Relaxed structures: P42/nmc ZrO2(001) on Fm-3m BaSe(100)

9 cells of ZrO2(001) on 5 of BaSe(100), with [010] along [01-3]; the film is strained by −3.1% and −3.1% in the plane and +1.6% along its normal. The learned potential PET-MAD placed the film on the substrate, for up to three pairs of terminations. DFT then relaxed up to 6 Å on each side of the interface, with the rest of the substrate held and the rest of the film rigid, and the same atoms of each slab alone.

The interface (30 Ba, 126 O, 30 Se and 63 Zr atoms), relaxed in r2SCAN+rVV10:
249
Lattice="4.6734 9.3468 0 -9.3468 4.6734 0 0 0 50.4" pbc="T T F"
Se 0.002 0.005 6.631
Se -4.672 4.679 6.631
Se 0.002 4.679 6.631
Se -4.672 9.352 6.631
Se 0.002 9.352 6.631
Ba -2.334 2.34 6.653
Ba -7.008 7.014 6.653
Ba -2.334 7.014 6.653
Ba 2.339 7.014 6.653
Ba -2.334 11.687 6.653
Ba 0.003 0.005 9.883
Se -2.335 2.343 9.889
Ba -4.67 4.679 9.883
Ba 0.003 4.679 9.883
Se -7.008 7.017 9.889
Se -2.335 7.017 9.889
Se 2.338 7.017 9.889
Ba -4.67 9.352 9.883
Ba 0.003 9.352 9.883
Se -2.335 11.69 9.889
Se 0 0 13.204
Ba -2.337 2.337 13.204
Se -4.673 4.673 13.204
Se 0 4.673 13.204
Ba -7.01 7.01 13.204
Ba -2.337 7.01 13.204
Ba 2.337 7.01 13.204
Se -4.673 9.347 13.204
Se 0 9.347 13.204
Ba -2.337 11.684 13.204
Ba 0 0 16.508
Se -2.337 2.337 16.508
Ba -4.673 4.673 16.508
Ba 0 4.673 16.508
Se -7.01 7.01 16.508
Se -2.337 7.01 16.508
Se 2.337 7.01 16.508
Ba -4.673 9.347 16.508
Ba 0 9.347 16.508
Se -2.337 11.684 16.508
Ba -6.991 7.008 19.735
Ba -2.299 2.344 19.836
Se -4.636 4.623 19.788
Se 0.01 4.653 19.788
Ba -2.287 7.011 19.776
Ba 2.365 6.997 19.844
Se -4.622 9.356 19.788
Se 0.058 9.387 19.937
Ba -2.315 11.673 19.855
Se -4.668 14.014 19.887
Se -7.02 7.057 22.836
Se -2.249 6.881 22.919
Ba 0.119 4.723 23.131
Ba -4.657 4.777 23.054
Se 2.515 6.951 23.074
Ba -4.679 9.246 23.08
Ba -9.266 4.657 23.239
Ba 0.056 9.222 23.328
Se -2.265 11.655 23.268
Se -2.359 2.497 23.732
O 0.399 6.395 25.604
O -4.063 12.651 25.641
O -4.001 4.613 25.672
O -5.635 9.394 25.748
O -0.621 10.576 25.692
O -0.133 3.61 25.75
O -6.953 6.055 25.792
O -2.498 8.182 25.758
O 2.262 9.176 25.762
Zr -2.317 11.656 26.133
Zr -2.184 3.789 26.244
Zr 1.975 5.535 26.528
Zr -1.084 7.142 26.718
Zr 1.003 2.355 26.823
Zr 3.824 8.514 26.831
Zr -4.07 8.737 26.845
Zr -5.429 5.335 26.854
Zr 0.874 10.111 26.871
O -1.937 5.461 27.407
O -6.42 3.675 27.5
O -3.147 10.44 27.482
O -0.118 0.891 27.58
O -2.923 2.472 27.563
O 2.925 6.866 27.653
O -4.692 7.015 27.72
O 1.827 3.943 27.814
O 0.012 8.492 27.791
O 0.588 6.157 28.323
O -0.609 3.152 28.395
O -6.99 6.169 28.438
O -2.392 7.869 28.422
O -4.203 4.718 28.53
O 2.342 9.328 28.464
O -0.524 10.816 28.46
O -4.24 12.635 28.525
O -5.173 9.29 28.562
Zr -1.378 1.544 29.38
Zr -7.684 4.564 29.436
Zr -3.053 6.156 29.352
Zr 1.604 7.644 29.363
Zr -6.078 7.729 29.442
Zr -4.536 3.023 29.489
Zr 0.17 4.581 29.5
Zr -1.365 9.286 29.464
Zr -4.534 10.908 29.479
O -1.482 5.392 30.383
O -2.939 10.129 30.442
O 0.147 0.769 30.455
O -2.937 2.298 30.453
O -6.147 3.773 30.47
O 1.733 3.824 30.534
O 3.174 6.933 30.458
O -4.526 6.959 30.501
O 0.157 8.495 30.512
O -0.624 3.087 31.046
O -6.867 6.146 31.047
O 0.885 6.137 31.02
O -2.178 7.76 31.048
O -3.776 4.586 31.066
O -5.29 9.322 31.084
O 2.496 9.314 31.069
O -0.62 10.847 31.061
O -3.776 12.4 31.056
Zr 0.921 2.279 32.1
Zr -2.195 3.837 32.1
Zr -5.311 5.394 32.1
Zr 2.478 5.394 32.1
Zr -0.637 6.952 32.1
Zr -3.753 8.51 32.1
Zr 4.036 8.51 32.1
Zr 0.92 10.068 32.1
Zr -2.195 11.626 32.1
O 0.144 0.721 33.171
O -2.972 2.278 33.171
O -6.087 3.836 33.171
O 1.702 3.836 33.171
O -1.414 5.394 33.171
O -4.53 6.952 33.171
O 3.26 6.952 33.171
O 0.144 8.51 33.171
O -2.972 10.067 33.171
O -0.635 3.057 33.673
O -3.751 4.615 33.673
O -6.866 6.173 33.673
O 0.923 6.173 33.673
O -2.193 7.731 33.673
O -5.308 9.289 33.673
O 2.481 9.289 33.673
O -0.635 10.846 33.673
O -3.751 12.404 33.673
Zr -1.415 1.498 34.743
Zr -4.531 3.056 34.743
Zr -7.647 4.614 34.743
Zr 0.142 4.614 34.743
Zr -2.973 6.172 34.743
Zr -6.089 7.73 34.743
Zr 1.7 7.73 34.743
Zr -1.415 9.287 34.743
Zr -4.531 10.845 34.743
O 0.143 0.722 35.814
O -2.972 2.28 35.814
O -6.088 3.838 35.814
O 1.701 3.838 35.814
O -1.415 5.396 35.814
O -4.53 6.953 35.814
O 3.259 6.953 35.814
O 0.143 8.511 35.814
O -2.972 10.069 35.814
O -0.636 3.058 36.315
O -3.752 4.616 36.315
O -6.868 6.173 36.315
O 0.921 6.173 36.315
O -2.194 7.731 36.315
O -5.31 9.289 36.315
O 2.479 9.289 36.315
O -0.636 10.847 36.315
O -3.752 12.405 36.315
Zr 0.921 2.279 37.385
Zr -2.195 3.837 37.385
Zr -5.311 5.394 37.385
Zr 2.478 5.394 37.385
Zr -0.637 6.952 37.385
Zr -3.753 8.51 37.385
Zr 4.036 8.51 37.385
Zr 0.92 10.068 37.385
Zr -2.195 11.626 37.385
O 0.145 0.721 38.432
O -2.971 2.278 38.432
O -6.087 3.836 38.432
O 1.702 3.836 38.432
O -1.413 5.394 38.432
O -4.529 6.952 38.432
O 3.26 6.952 38.432
O 0.145 8.51 38.432
O -2.971 10.067 38.432
O -0.635 3.058 39.001
O -3.751 4.616 39.001
O -6.866 6.174 39.001
O 0.923 6.174 39.001
O -2.193 7.732 39.001
O -5.309 9.29 39.001
O 2.481 9.29 39.001
O -0.635 10.848 39.001
O -3.751 12.405 39.001
Zr -1.422 1.503 40.043
Zr -4.537 3.061 40.043
Zr -7.653 4.618 40.043
Zr 0.136 4.618 40.043
Zr -2.979 6.176 40.043
Zr -6.095 7.734 40.043
Zr 1.694 7.734 40.043
Zr -1.422 9.292 40.043
Zr -4.537 10.85 40.043
O 0.145 0.738 41.06
O -2.971 2.296 41.06
O -6.087 3.854 41.06
O 1.702 3.854 41.06
O -1.413 5.412 41.06
O -4.529 6.97 41.06
O 3.26 6.97 41.06
O 0.145 8.527 41.06
O -2.971 10.085 41.06
O -0.633 3.076 41.74
O -3.749 4.633 41.74
O -6.865 6.191 41.74
O 0.924 6.191 41.74
O -2.191 7.749 41.74
O -5.307 9.307 41.74
O 2.482 9.307 41.74
O -0.633 10.865 41.74
O -3.749 12.422 41.74
Zr 0.921 2.293 42.731
Zr -2.194 3.85 42.731
Zr -5.31 5.408 42.731
Zr 2.479 5.408 42.731
Zr -0.636 6.966 42.731
Zr -3.752 8.524 42.731
Zr 4.037 8.524 42.731
Zr 0.922 10.082 42.731
Zr -2.194 11.639 42.731
O 0.136 0.738 43.729
O -2.979 2.296 43.729
O -6.095 3.854 43.729
O 1.694 3.854 43.729
O -1.422 5.412 43.729
O -4.537 6.969 43.729
O 3.252 6.97 43.729
O 0.136 8.527 43.729
O -2.979 10.085 43.729

The strained slab of P42/nmc ZrO2(001) alone (126 O and 63 Zr atoms), relaxed in r2SCAN+rVV10:
189
Lattice="4.6734 9.3468 0 -9.3468 4.6734 0 0 0 32" pbc="T T F"
O -0.693 3.073 7.015
O -3.808 4.631 7.015
O -6.923 6.19 7.015
O 0.916 6.188 7.016
O -2.2 7.746 7.016
O 2.675 9.197 7.014
O -5.316 9.303 7.016
O -0.441 10.754 7.014
O -3.556 12.312 7.014
Zr 0.859 2.305 8.002
Zr -2.257 3.863 8.002
Zr -5.372 5.421 8.002
Zr 2.466 5.407 8.004
Zr -0.65 6.965 8.004
Zr -3.766 8.523 8.004
Zr 1.129 9.968 7.999
Zr -1.987 11.526 7.999
Zr -5.103 13.084 8
O 0.194 0.693 8.994
O -2.922 2.251 8.994
O -6.038 3.809 8.994
O 1.733 3.82 8.987
O -1.383 5.378 8.987
O -4.498 6.935 8.987
O 3.317 6.931 8.992
O 0.201 8.488 8.992
O -2.915 10.046 8.992
O -0.581 3.03 9.685
O -3.696 4.587 9.685
O -6.811 6.145 9.685
O 0.974 6.149 9.682
O -2.141 7.707 9.682
O -5.257 9.265 9.682
O 2.514 9.274 9.691
O -0.603 10.832 9.691
O -3.718 12.39 9.691
Zr -1.374 1.481 10.704
Zr -4.49 3.038 10.704
Zr -7.605 4.596 10.704
Zr 0.185 4.596 10.698
Zr -2.93 6.153 10.698
Zr -6.046 7.711 10.699
Zr 1.741 7.711 10.702
Zr -1.375 9.269 10.702
Zr -4.491 10.827 10.702
O 0.186 0.703 11.746
O -2.93 2.261 11.746
O -6.046 3.819 11.746
O 1.743 3.818 11.741
O -1.373 5.377 11.741
O -4.488 6.934 11.741
O 3.3 6.933 11.745
O 0.185 8.49 11.745
O -2.931 10.048 11.745
O -0.594 3.041 12.31
O -3.709 4.599 12.31
O -6.825 6.157 12.31
O 0.963 6.154 12.309
O -2.152 7.712 12.309
O -5.268 9.27 12.309
O 2.522 9.27 12.311
O -0.593 10.828 12.311
O -3.709 12.385 12.311
Zr 0.962 2.258 13.361
Zr -2.153 3.816 13.361
Zr -5.269 5.373 13.361
Zr 2.52 5.373 13.361
Zr -0.596 6.931 13.361
Zr -3.711 8.489 13.361
Zr 4.078 8.489 13.361
Zr 0.962 10.047 13.361
Zr -2.153 11.605 13.361
O 0.185 0.699 14.432
O -2.93 2.257 14.432
O -6.046 3.815 14.432
O 1.743 3.815 14.432
O -1.372 5.373 14.432
O -4.488 6.931 14.432
O 3.301 6.931 14.432
O 0.185 8.489 14.432
O -2.93 10.046 14.432
O -0.593 3.036 14.934
O -3.709 4.594 14.934
O -6.825 6.152 14.934
O 0.964 6.152 14.934
O -2.151 7.71 14.934
O -5.267 9.268 14.934
O 2.522 9.268 14.934
O -0.594 10.825 14.934
O -3.709 12.383 14.934
Zr -1.374 1.477 16.004
Zr -4.489 3.035 16.004
Zr -7.605 4.593 16.004
Zr 0.184 4.593 16.004
Zr -2.932 6.151 16.004
Zr -6.047 7.709 16.004
Zr 1.742 7.709 16.004
Zr -1.374 9.266 16.004
Zr -4.489 10.824 16.004
O 0.185 0.701 17.075
O -2.931 2.259 17.075
O -6.046 3.817 17.075
O 1.743 3.817 17.075
O -1.373 5.374 17.075
O -4.489 6.932 17.075
O 3.3 6.932 17.075
O 0.185 8.49 17.075
O -2.931 10.048 17.075
O -0.595 3.037 17.576
O -3.71 4.595 17.576
O -6.826 6.152 17.576
O 0.963 6.152 17.576
O -2.153 7.71 17.576
O -5.268 9.268 17.576
O 2.521 9.268 17.576
O -0.595 10.826 17.576
O -3.71 12.384 17.576
Zr 0.962 2.258 18.646
Zr -2.153 3.816 18.646
Zr -5.269 5.373 18.646
Zr 2.52 5.373 18.646
Zr -0.596 6.931 18.646
Zr -3.711 8.489 18.646
Zr 4.078 8.489 18.646
Zr 0.962 10.047 18.646
Zr -2.153 11.605 18.646
O 0.186 0.699 19.693
O -2.929 2.257 19.693
O -6.045 3.815 19.693
O 1.744 3.815 19.693
O -1.372 5.373 19.693
O -4.487 6.931 19.693
O 3.302 6.931 19.693
O 0.186 8.489 19.693
O -2.929 10.046 19.693
O -0.594 3.037 20.262
O -3.709 4.595 20.262
O -6.825 6.153 20.262
O 0.964 6.153 20.262
O -2.151 7.711 20.262
O -5.267 9.269 20.262
O 2.522 9.269 20.262
O -0.594 10.826 20.262
O -3.709 12.384 20.262
Zr -1.38 1.482 21.304
Zr -4.496 3.039 21.304
Zr -7.611 4.597 21.304
Zr 0.178 4.597 21.304
Zr -2.938 6.155 21.304
Zr -6.053 7.713 21.304
Zr 1.736 7.713 21.304
Zr -1.38 9.271 21.304
Zr -4.496 10.829 21.304
O 0.186 0.717 22.321
O -2.929 2.275 22.321
O -6.045 3.833 22.321
O 1.744 3.833 22.321
O -1.372 5.391 22.321
O -4.487 6.948 22.321
O 3.302 6.949 22.321
O 0.186 8.506 22.321
O -2.929 10.064 22.321
O -0.592 3.054 23.001
O -3.707 4.612 23.001
O -6.823 6.17 23.001
O 0.966 6.17 23.001
O -2.15 7.728 23.001
O -5.265 9.286 23.001
O 2.524 9.286 23.001
O -0.592 10.844 23.001
O -3.707 12.401 23.001
Zr 0.963 2.272 23.992
Zr -2.152 3.829 23.992
Zr -5.268 5.387 23.992
Zr 2.521 5.387 23.992
Zr -0.595 6.945 23.992
Zr -3.71 8.503 23.992
Zr 4.079 8.503 23.992
Zr 0.963 10.061 23.992
Zr -2.153 11.618 23.992
O 0.178 0.717 24.99
O -2.938 2.275 24.99
O -6.053 3.833 24.99
O 1.736 3.833 24.99
O -1.38 5.391 24.99
O -4.496 6.948 24.99
O 3.293 6.948 24.99
O 0.178 8.506 24.99
O -2.938 10.064 24.99
